Relaxed structures from a DFT study of the aqueous cleavage of the Si-C bond of Si(OH)F2-CH2SiH3 (a cluster model of SiC or SiCO) by OH⁻; 3 further explicit waters

They can include metastable forms and fragments. Learned potentials proposed many of the starting structures.

The reactants' complex (1 C, 2 F, 13 H, 5 O and 2 Si atoms, charge -1, singlet), relaxed in B3LYP-D4 in a continuum of water:
23
pbc="F F F"
O -0.108 0.22 -0.826
Si -1.655 -0.054 -0.894
F -2.41 1.007 -1.877
F -1.979 -1.461 -1.655
C -2.565 -0.092 0.712
Si -1.822 -1.187 2.042
O 1.817 -1.602 -0.188
O 3.411 0.933 -0.342
O 1.69 1.061 -2.588
O 1.083 1.617 1.112
H 1.049 -1.02 -0.415
H -3.606 -0.412 0.531
H -2.607 0.937 1.111
H -0.51 -0.656 2.49
H -2.721 -1.256 3.224
H -1.616 -2.571 1.54
H 2.557 -0.967 -0.167
H 2.712 1.223 0.286
H 2.953 0.991 -1.21
H 0.957 0.727 -1.993
H 1.829 0.353 -3.235
H 0.964 1.105 1.926
H 0.577 1.105 0.419

The products' complex (1 C, 2 F, 13 H, 5 O and 2 Si atoms, charge -1, singlet), relaxed in B3LYP-D4 in a continuum of water:
23
pbc="F F F"
O 1.175 1.898 -0.021
Si -0.33 2.303 -0.163
F -0.566 3.908 -0.059
F -0.914 2.022 -1.654
C -0.081 -1.606 -0.92
Si -1.926 -1.776 -0.684
O -1.408 1.647 0.863
O 2.489 0.777 -2.064
O -0.516 -0.132 2.656
O 2.017 0.112 1.724
H 0.29 -0.677 -0.464
H 0.447 -2.452 -0.45
H 0.174 -1.59 -1.992
H -2.664 -0.652 -1.317
H -2.421 -3.041 -1.291
H -2.281 -1.804 0.761
H -1.094 0.975 1.53
H 2.036 -0.066 -2.213
H 1.984 1.198 -1.315
H -0.878 -1.007 2.449
H 0.436 -0.168 2.375
H 1.725 0.788 1.038
H 2.307 -0.658 1.212

An intermediate (1 C, 2 F, 13 H, 5 O and 2 Si atoms, charge -1, singlet), relaxed in B3LYP-D4 in a continuum of water:
23
pbc="F F F"
O -0.037 1.191 0.391
Si 0.457 -0.383 0.787
F -0.243 -0.911 -0.716
F 1.234 0.253 2.225
C -0.68 -1.485 1.792
Si -2.278 -0.659 2.291
O 1.949 -0.952 0.233
O 0.188 0.106 -3.216
O 2.858 -0.283 -2.333
O -0.232 2.556 -1.961
H 0.231 1.837 1.062
H -0.175 -1.806 2.719
H -0.943 -2.389 1.219
H -3.13 -1.567 3.108
H -2.028 0.562 3.104
H -3.077 -0.254 1.104
H 2.663 -0.796 0.868
H 0.03 1.042 -2.955
H -0.03 -0.374 -2.39
H 2.002 -0.105 -2.78
H 2.582 -0.533 -1.423
H -1.141 2.882 -2.031
H -0.2 2.068 -1.1
